Relaxed structures from a DFT study of the aqueous equilibrium [Cu(H2O)6]²⁺ + C2H2O2S²⁻ ⇌ [Cu(C2H2O2S)(H2O)3] + 3 H2O; ligand, in any protonation state: thioglycolate

They can include metastable forms and fragments. Learned potentials proposed many of the starting structures.

A dissolved species (2 C, 1 Cu, 6 H, 4 O and 1 S atoms, doublet), relaxed in B3LYP-D4 in a continuum of water:
14
pbc="F F F"
Cu -0.444 -0.167 -0.5
S 0.339 -1.632 1.017
C 1.194 -0.395 2.059
C 1.097 1.037 1.551
O 0.419 1.265 0.474
O 1.663 1.945 2.178
H 2.262 -0.645 2.143
H 0.778 -0.41 3.078
O -1.445 -1.543 -1.624
O -1.219 1.258 -1.777
H -1.315 1.021 -2.714
H -1.455 -1.36 -2.579
H -0.721 2.092 -1.764
H -1.153 -2.466 -1.541

A dissolved species (2 C, 1 Cu, 8 H, 5 O and 1 S atoms, doublet), relaxed in B3LYP-D4 in a continuum of water:
17
pbc="F F F"
Cu -0.076 -0.556 0.132
S 1.453 -0.11 -1.477
C 0.514 1.247 -2.267
C -0.896 1.447 -1.722
O -1.267 0.75 -0.703
O -1.639 2.283 -2.263
H 0.434 1.071 -3.35
H 1.046 2.203 -2.137
O -1.744 -1.374 1.117
O 0.402 0.754 2.037
O 1.004 -2.078 1.045
H -1.571 -1.653 2.031
H -2.488 -0.752 1.173
H 1.2 1.276 1.857
H 0.641 0.202 2.798
H 1.925 -1.824 1.223
H 1.063 -2.884 0.505

A dissolved species (2 C, 1 Cu, 8 H, 5 O and 1 S atoms, doublet), relaxed in B3LYP-D4 in a continuum of water:
17
pbc="F F F"
Cu 0.153 0.269 -0.437
S 1.577 -0.028 1.3
C 0.934 -1.667 1.798
C -0.097 -2.263 0.847
O -0.519 -1.542 -0.134
O -0.513 -3.416 1.051
H 0.457 -1.604 2.789
H 1.762 -2.387 1.888
O -1.749 1.394 0.377
O 0.889 2.125 -1.015
O -0.787 0.232 -2.32
H -1.979 2.166 -0.165
H -1.561 1.763 1.255
H 1.833 2.115 -1.248
H 0.811 2.784 -0.304
H -0.317 0.727 -3.011
H -0.894 -0.667 -2.672

A dissolved species with 12 outer waters (2 C, 1 Cu, 32 H, 17 O and 1 S atoms, doublet), relaxed in B3LYP-D4 in a continuum of water:
53
pbc="F F F"
Cu 1.2 -0.137 -0.609
S 2.767 0.115 -2.267
C 1.767 1.213 -3.337
C 0.372 1.508 -2.806
O 0.034 1.029 -1.662
O -0.404 2.208 -3.484
H 1.662 0.767 -4.337
H 2.279 2.179 -3.466
O -0.49 -0.922 0.245
O 1.59 1.53 1.076
O 2.316 -1.435 0.511
H -0.584 -0.82 1.229
H -1.335 -0.548 -0.134
H 2.466 1.889 0.806
H 1.732 0.994 1.89
H 3.273 -1.3 0.429
H 2.142 -2.394 0.22
O 1.732 -2.923 -2.957
H 2.083 -2.009 -2.844
H 2.342 -3.35 -3.577
O 1.732 -0.395 3.078
H 1.974 -0.943 2.303
H 0.755 -0.491 3.131
O 3.904 2.361 -0.186
H 4.756 2.097 0.195
H 3.724 1.69 -0.885
O -1.011 -0.707 2.891
H -1.436 -1.581 3.034
H -1.721 -0.04 2.745
O -0.897 -3.672 0.382
H -0.801 -2.705 0.235
H -1.189 -3.726 1.316
O -0.845 2.575 0.483
H 0.044 2.389 0.866
H -0.801 2.074 -0.361
O -1.852 -3.373 3.06
H -1.425 -3.856 3.786
H -2.797 -3.579 3.149
O 1.764 -3.833 -0.34
H 0.821 -3.92 -0.059
H 1.73 -3.622 -1.304
O -2.7 1.256 1.982
H -2.035 1.816 1.502
H -3.269 1.871 2.468
O -2.952 2.138 -2.311
H -2.063 2.189 -2.735
H -2.978 2.911 -1.704
O -2.908 -0.011 -0.543
H -2.908 0.737 -1.192
H -3.086 0.415 0.32
O -2.823 4.271 -0.443
H -3.565 4.251 0.18
H -2.087 3.82 0.027

A dissolved species with 12 outer waters (2 C, 1 Cu, 34 H, 18 O and 1 S atoms, doublet), relaxed in B3LYP-D4 in a continuum of water:
56
pbc="F F F"
Cu 0.323 -0.409 -0.503
S 1.904 0.499 -1.941
C 0.829 1.879 -2.486
C -0.276 2.203 -1.493
O -0.615 1.304 -0.649
O -0.844 3.316 -1.545
H 0.333 1.614 -3.434
H 1.431 2.78 -2.671
O -1.163 -0.951 0.84
O 1.584 0.433 1.755
O 1.119 -2.245 -0.271
H -0.821 -1.453 1.626
H -1.567 -0.128 1.224
H 2.08 1.227 1.45
H 0.978 0.702 2.478
H 1.707 -2.299 0.524
H 1.607 -2.651 -1.035
O -1.127 -1.47 -2.351
H -1.384 -2.357 -2.059
H -0.482 -1.61 -3.08
O 2.261 -3.468 -2.394
H 3.224 -3.377 -2.458
H 1.902 -2.925 -3.133
O 3.006 2.391 0.463
H 3.969 2.304 0.648
H 2.847 1.842 -0.338
O 2.397 -2.052 2.091
H 2.284 -1.063 2.035
H 3.316 -2.222 2.344
O -2.564 3.523 0.59
H -3.457 3.655 0.238
H -1.98 3.455 -0.21
O -0.349 0.694 3.732
H -0.347 1.229 4.539
H -1.156 0.957 3.222
O -3.751 -1.594 -0.09
H -2.821 -1.529 0.218
H -3.763 -1.02 -0.889
O 1.033 -1.658 -4.067
H 1.433 -0.893 -3.581
H 1.12 -1.459 -5.011
O -0.22 -2.052 3.148
H -0.231 -1.154 3.546
H 0.722 -2.209 2.931
O -4.854 -0.058 1.888
H -4.533 -0.671 1.177
H -5.079 -0.632 2.636
O -3.386 0.059 -2.328
H -2.551 -0.445 -2.484
H -3.941 -0.126 -3.101
O -2.398 1.174 2.032
H -3.311 0.801 2.079
H -2.465 2.009 1.504
O 5.712 2.188 1.1
H 6.285 2.666 0.48
H 6.031 1.272 1.064
